Relaxed surfaces of YRu2SiC (Cmcm)

Miller indices refer to the conventional cell with roughly a = 3.8 Å, b = 11.1 Å, c = 7.2 Å. A slab's termination, or an adsorbate's site, needn't be the most stable one. Unless it was free, the lattice is the bulk crystal's, which may come from another functional.

A (112) slab (10 C, 20 Ru, 10 Si and 10 Y atoms), relaxed in r2SCAN:
50
Lattice="5.8434 0 0 2.4753 10.1154 0 0 0 26.819" pbc="T T F"
Ru 2.878 2.596 7.76
Si 1.657 0.525 7.934
C 4.608 2.433 8.315
Y 4.748 5.076 8.314
C 5.818 7.468 8.264
Ru 4.097 8.231 8.285
Ru 1.733 6.859 8.529
Y 6.944 9.896 8.524
Si 1.804 4.434 8.88
Ru 6.293 2.316 9.029
Si 2.796 8.055 10.329
Ru 4.104 10.114 10.252
Y 3.467 2.525 10.727
Ru 2.896 5.629 10.729
C 4.612 4.948 10.863
C 5.834 10.003 10.903
Ru 6.336 4.261 10.975
Y 5.71 7.363 10.981
Si 0.538 1.849 11.474
Ru 7.546 9.871 11.593
Ru 2.898 7.585 12.703
Si 1.575 5.524 12.819
Ru 1.66 3.104 13.268
Y 4.722 10.109 13.321
C 3.368 2.389 13.409
C 4.606 7.446 13.409
Y 4.49 4.783 13.498
Ru 5.076 1.673 13.551
Si 7.636 9.369 14
Ru 6.314 7.307 14.116
Ru 1.665 5.022 15.226
Si 6.198 2.929 15.345
Ru 0.4 0.516 15.844
Y 3.501 7.529 15.838
C 3.378 4.89 15.916
C 4.6 9.945 15.956
Y 3.269 2.252 16.092
Ru 6.316 9.263 16.09
Si 6.415 6.837 16.49
Ru 5.107 4.779 16.567
Ru 6.286 2.462 17.79
Si 4.932 0.343 17.939
Y 2.267 4.996 18.295
Ru 7.478 8.034 18.289
C 2.129 2.344 18.504
Ru 5.114 6.662 18.534
Y 4.464 9.816 18.505
C 3.394 7.424 18.555
Si 5.079 4.252 18.885
Ru 3.859 2.181 19.059

A (111) slab (8 C, 16 Ru, 8 Si and 8 Y atoms), relaxed in r2SCAN with the first 14 atoms held:
40
Lattice="5.8434 0 0 1.2376 7.9703 0 0 0 27.8899" pbc="T T F"
Ru 6.319 7.272 11.852
Y 3.487 5.578 12.157
Ru 1.655 3.008 12.404
C 3.368 3.103 13.113
Si 6.396 5.127 13.05
Si 0.34 1.078 13.175
Ru 5.081 3.197 13.821
Y 3.249 0.627 14.069
Ru 1.655 6.903 14.374
C 3.368 6.277 14.717
Ru 5.081 5.65 15.061
Y 2.249 3.956 15.366
Ru 0.417 1.385 15.613
Si 5.158 3.504 16.26
Y 5.619 3.639 7.835
Ru 2.852 2.132 8.122
C 4.593 1.438 8.233
Ru 0.522 0.989 8.699
Y 4.705 7.253 9.077
Ru 2.923 4.648 9.163
C 4.624 4.772 9.832
Si 1.81 6.752 9.778
Si 1.582 2.744 10.025
Ru 6.334 4.833 10.552
Y 4.471 2.257 10.868
Ru 1.639 0.532 11.167
C 4.6 7.895 11.527
C 2.131 1.48 16.307
Si 6.186 7.412 16.375
Ru 3.859 1.57 16.956
Y 3.219 6.963 17.288
Ru 6.297 5.235 17.587
C 2.159 4.624 17.946
Ru 3.856 3.982 18.353
Y 1.015 2.358 18.515
Ru 6.29 7.74 18.81
Si 3.822 1.75 19.338
C 2.152 7.92 19.434
Si 4.927 5.825 19.463
Ru 3.831 7.856 20.117

A (110) slab (6 C, 12 Ru, 6 Si and 6 Y atoms), relaxed in r2SCAN:
30
Lattice="5.8434 0 0 0 7.1129 0 0 0 25.7443" pbc="T T F"
Y 5.64 5.335 7.908
Si 1.954 1.778 8.399
Ru 2.919 3.962 8.749
Ru 2.919 6.708 8.749
C 4.62 0.016 9.268
C 4.62 3.54 9.268
Ru 0.506 0.405 9.813
Ru 0.506 3.152 9.813
Si 1.587 5.335 10.247
Y 3.557 1.778 10.912
Y 4.479 5.335 11.265
Si 0.551 1.778 11.913
Ru 1.655 3.946 12.265
Ru 1.655 6.724 12.265
C 3.368 0 12.872
C 3.368 3.556 12.872
Ru 5.081 0.389 13.479
Ru 5.081 3.167 13.479
Si 0.342 5.335 13.831
Y 2.257 1.778 14.479
Y 3.18 5.335 14.832
Si 5.149 1.778 15.498
Ru 0.387 3.961 15.931
Ru 0.387 6.708 15.931
C 2.116 3.573 16.476
C 2.116 7.096 16.476
Ru 3.817 0.405 16.995
Ru 3.817 3.151 16.995
Si 4.782 5.335 17.345
Y 1.096 1.778 17.836

A (001) slab (8 C, 16 Ru, 8 Si and 8 Y atoms), relaxed in r2SCAN:
40
Lattice="5.8434 0 0 -2.4753 7.1923 0 0 0 29.5258" pbc="T T F"
Y 4.68 1.676 7.931
Si 1.643 2.557 7.926
Ru 1.717 0.539 9.102
Ru 0.558 4.292 9.16
C 3.305 7.165 9.344
C -1.166 3.645 9.434
Ru 2.964 3.038 9.83
Ru 1.575 6.554 9.771
Si 2.82 0.981 11.195
Y -0.09 1.967 11.224
Y -1.407 5.566 11.17
Si 1.608 4.542 11.307
Ru 1.655 6.621 12.527
Ru 2.92 2.98 12.61
C -1.217 3.599 12.991
C -2.47 7.187 12.96
Ru 1.712 0.584 13.367
Ru 0.488 4.181 13.411
Y 3.496 5.218 14.742
Si 0.567 6.223 14.747
Y 4.734 1.622 14.783
Si 1.805 2.627 14.779
Ru 1.726 0.585 16.115
Ru 0.474 4.18 16.159
C 0.021 0.003 16.535
C -1.233 3.591 16.566
Ru 1.682 6.576 16.916
Ru 2.892 3.025 16.999
Si 2.846 0.946 18.219
Si 1.582 4.577 18.331
Y -1.327 5.564 18.302
Y -0.169 1.97 18.356
Ru 1.726 6.634 19.696
Ru 2.813 2.958 19.755
C 0.072 0.049 20.092
C 4.543 3.569 20.181
Ru 1.796 0.696 20.366
Ru 0.479 4.135 20.424
Y 3.443 5.273 21.595
Si 0.406 6.153 21.599
